Relaxed structures: I4/mcm TlInTe2(110) on P42/mnm SnO2(110)

2 cells of TlInTe2(110) on 4 of SnO2(110), with [1-1-1] along [1-10]; the film is strained by +3.6% and −4.8% in the plane and +0.7% along its normal. The learned potential PET-MAD placed the film on the substrate, for up to three pairs of terminations. DFT then relaxed up to 6 Å on each side of the interface, with the rest of the substrate held and the rest of the film rigid, and the same atoms of each slab alone.

The interface (16 In, 96 O, 48 Sn, 32 Te and 16 Tl atoms), relaxed in r2SCAN+rVV10:
208
Lattice="0 6.7203 0 -12.8193 0 0 0 0 60.48" pbc="T T F"
O -9.616 0 7.585
O -6.411 0 7.585
O -3.206 0 7.585
O -0.001 0 7.585
O -11.217 2.111 8.758
O -8.012 2.111 8.758
O -4.807 2.111 8.758
O -1.602 2.111 8.758
O -11.218 4.6 8.755
O -8.013 4.6 8.755
O -4.808 4.6 8.755
O -1.603 4.6 8.755
Sn -11.217 6.716 8.75
Sn -8.012 6.716 8.75
Sn -4.808 6.716 8.75
Sn -1.603 6.716 8.75
Sn -9.616 3.356 9.021
Sn -6.411 3.356 9.021
Sn -3.206 3.356 9.021
Sn -0.001 3.356 9.021
O -12.818 6.716 10.198
O -9.613 6.716 10.198
O -6.408 6.716 10.198
O -3.203 6.716 10.198
O -9.615 3.359 11.014
O -6.41 3.359 11.014
O -3.205 3.359 11.014
O 0 3.359 11.014
Sn -9.615 6.718 12.244
Sn -6.41 6.718 12.244
Sn -3.205 6.718 12.244
Sn 0 6.718 12.244
O -11.217 1.313 12.291
O -8.012 1.313 12.291
O -4.807 1.313 12.291
O -1.602 1.313 12.291
Sn -11.217 3.358 12.334
Sn -8.012 3.358 12.334
Sn -4.808 3.358 12.334
Sn -1.603 3.358 12.334
O -11.217 5.403 12.292
O -8.012 5.403 12.292
O -4.807 5.403 12.292
O -1.603 5.403 12.292
O -9.614 3.36 13.59
O -6.41 3.36 13.59
O -3.205 3.36 13.59
O 0 3.36 13.59
O -9.614 0 14.338
O -6.41 0 14.338
O -3.205 0 14.338
O 0 0 14.338
Sn -11.217 0 15.644
Sn -8.012 0 15.644
Sn -4.807 0 15.644
Sn -1.602 0 15.644
O -11.217 2.054 15.644
O -8.012 2.054 15.644
O -4.807 2.054 15.644
O -1.602 2.054 15.644
Sn -9.614 3.36 15.644
Sn -6.41 3.36 15.644
Sn -3.205 3.36 15.644
Sn 0 3.36 15.644
O -11.217 4.666 15.644
O -8.012 4.666 15.644
O -4.807 4.666 15.644
O -1.602 4.666 15.644
O -9.614 0 16.95
O -6.41 0 16.95
O -3.205 0 16.95
O 0 0 16.95
O -9.614 3.36 17.698
O -6.41 3.36 17.698
O -3.205 3.36 17.698
O 0 3.36 17.698
Sn -9.614 0 19.004
Sn -6.41 0 19.004
Sn -3.205 0 19.004
Sn 0 0 19.004
O -11.217 1.306 19.004
O -8.012 1.306 19.004
O -4.807 1.306 19.004
O -1.602 1.306 19.004
Sn -11.217 3.36 19.004
Sn -8.012 3.36 19.004
Sn -4.807 3.36 19.004
Sn -1.602 3.36 19.004
O -11.217 5.414 19.004
O -8.012 5.414 19.004
O -4.807 5.414 19.004
O -1.602 5.414 19.004
O -9.614 3.36 20.311
O -6.41 3.36 20.311
O -3.205 3.36 20.311
O 0 3.36 20.311
O -9.614 0 21.058
O -6.41 0 21.058
O -3.205 0 21.058
O 0 0 21.058
Sn -11.216 0.002 22.319
Sn -8.012 0 22.32
Sn -1.602 0 22.314
Sn -4.808 6.719 22.319
O -11.216 2.048 22.383
O -8.013 2.045 22.37
O -4.808 2.045 22.381
O -1.601 2.043 22.362
Sn -9.612 3.362 22.401
Sn -6.413 3.359 22.4
Sn -3.201 3.359 22.396
Sn -0.003 3.362 22.397
O -11.215 4.676 22.38
O -8.011 4.676 22.369
O -4.809 4.673 22.382
O -1.603 4.677 22.361
O -9.613 0.001 23.65
O -0.003 0 23.646
O -3.202 6.719 23.646
O -6.411 6.719 23.65
O -3.188 3.354 24.448
O -0.017 3.37 24.45
O -9.598 3.37 24.464
O -6.427 3.353 24.461
Sn -9.609 0.006 25.64
Sn -0.002 0.006 25.632
Sn -6.415 6.715 25.641
Sn -3.203 6.716 25.632
Sn -4.808 3.341 25.811
Sn -11.217 3.38 25.816
O -4.809 1.245 25.89
O -11.215 1.262 25.879
O -8.007 1.261 25.887
O -1.606 1.257 25.903
Sn -8.011 3.361 25.936
Sn -1.602 3.361 25.924
O -11.214 5.477 25.894
O -8.017 5.46 25.886
O -4.808 5.46 25.884
O -1.598 5.466 25.906
O -12.777 3.343 27.069
O -9.652 3.333 27.094
O -6.37 3.385 27.092
O -3.249 3.378 27.069
Tl -10.956 2.01 29.061
Tl -4.994 4.651 29.069
Te -8.006 6.675 29.671
Te -1.596 3.301 29.87
In -6.391 0.701 31.863
In -9.626 5.935 31.863
Te -12.283 0.152 31.963
In -3.188 2.515 32.001
Te -10.129 3.181 32.026
Te -5.883 3.453 32.022
In -0.007 4.116 31.993
Te -3.733 6.48 31.978
Te -8.008 6.677 34.083
Te -1.595 3.319 34.226
Tl -8.002 3.319 34.912
Tl -1.593 6.679 34.912
Tl -11.207 1.639 34.952
Tl -4.798 5 34.952
Te -4.803 1.635 35.785
Te -11.212 4.995 35.785
In -6.42 0.861 37.97
Te -0.515 1.464 37.971
Te -9.086 1.802 37.97
In -3.182 2.409 37.97
In -0.01 4.221 37.97
Te -6.924 4.824 37.971
Te -2.677 5.162 37.97
In -9.592 5.769 37.97
Te -4.802 1.634 40.157
Te -11.212 4.995 40.157
Tl -11.207 1.639 40.988
Tl -8.002 3.32 41.029
Tl -4.797 4.999 40.988
Tl -1.593 6.68 41.029
Te -1.598 3.315 41.861
Te -8.008 6.675 41.861
Te -12.291 0.121 44.046
In -6.387 0.729 44.046
In -3.215 2.541 44.047
Te -10.129 3.144 44.048
Te -5.881 3.481 44.046
In -12.796 4.089 44.046
In -9.625 5.901 44.047
Te -3.72 6.504 44.048
Te -1.597 3.314 46.233
Te -8.007 6.675 46.233
Tl -11.207 1.639 47.105
Tl -8.002 3.319 47.065
Tl -4.798 5 47.105
Tl -1.593 6.679 47.065
Te -4.799 1.63 47.979
Te -11.209 4.99 47.979
Te -0.557 1.453 50.109
Te -9.037 1.801 50.103
Te -6.966 4.813 50.109
Te -2.627 5.161 50.103
In -6.369 0.824 50.186
In -3.226 2.432 50.185
In -12.778 4.184 50.186
In -9.636 5.792 50.185
Te -4.792 1.623 52.373
Te -11.202 4.984 52.373
Tl -8.015 3.292 52.791
Tl -1.605 6.652 52.791

The strained slab of I4/mcm TlInTe2(110) alone (16 In, 32 Te and 16 Tl atoms), relaxed in r2SCAN+rVV10:
64
Lattice="0 6.7203 0 -12.8193 0 0 0 0 38.4" pbc="T T F"
Tl -11.275 1.625 7.417
Tl -4.862 4.989 7.416
Te -1.596 3.314 7.84
Te -8.006 6.675 7.84
In -6.436 0.755 10.03
In -3.171 2.504 10.024
In -0.026 4.112 10.03
In -9.582 5.864 10.024
Te -12.251 0.122 10.113
Te -10.176 3.131 10.093
Te -5.84 3.485 10.113
Te -3.768 6.491 10.092
Te -1.603 3.312 12.232
Te -8.013 6.671 12.231
Tl -11.216 1.643 13.145
Tl -8.011 3.323 13.105
Tl -4.806 5.003 13.145
Tl -1.601 6.683 13.105
Te -4.811 1.638 13.978
Te -11.221 4.998 13.978
In -6.428 0.864 16.163
Te -0.523 1.467 16.164
Te -9.095 1.805 16.163
In -3.191 2.413 16.163
In -0.019 4.224 16.163
Te -6.933 4.828 16.164
Te -2.685 5.165 16.163
In -9.6 5.773 16.163
Te -4.811 1.638 18.35
Te -11.22 4.998 18.35
Tl -11.216 1.643 19.181
Tl -8.011 3.323 19.222
Tl -4.806 5.003 19.181
Tl -1.601 6.683 19.222
Te -1.606 3.318 20.054
Te -8.016 6.678 20.054
Te -12.3 0.125 22.239
In -6.395 0.732 22.239
In -3.224 2.544 22.24
Te -10.137 3.147 22.241
Te -5.89 3.485 22.239
In -12.805 4.093 22.239
In -9.633 5.904 22.24
Te -3.728 6.508 22.241
Te -1.606 3.318 24.426
Te -8.015 6.678 24.426
Tl -11.216 1.643 25.298
Tl -8.011 3.323 25.258
Tl -4.806 5.003 25.298
Tl -1.601 6.683 25.258
Te -4.808 1.634 26.172
Te -11.217 4.994 26.172
Te -0.565 1.457 28.302
Te -9.045 1.805 28.296
Te -6.975 4.817 28.302
Te -2.635 5.165 28.296
In -6.377 0.828 28.378
In -3.235 2.436 28.378
In -12.787 4.188 28.378
In -9.644 5.796 28.378
Te -4.801 1.627 30.566
Te -11.21 4.987 30.566
Tl -8.023 3.296 30.984
Tl -1.613 6.656 30.984
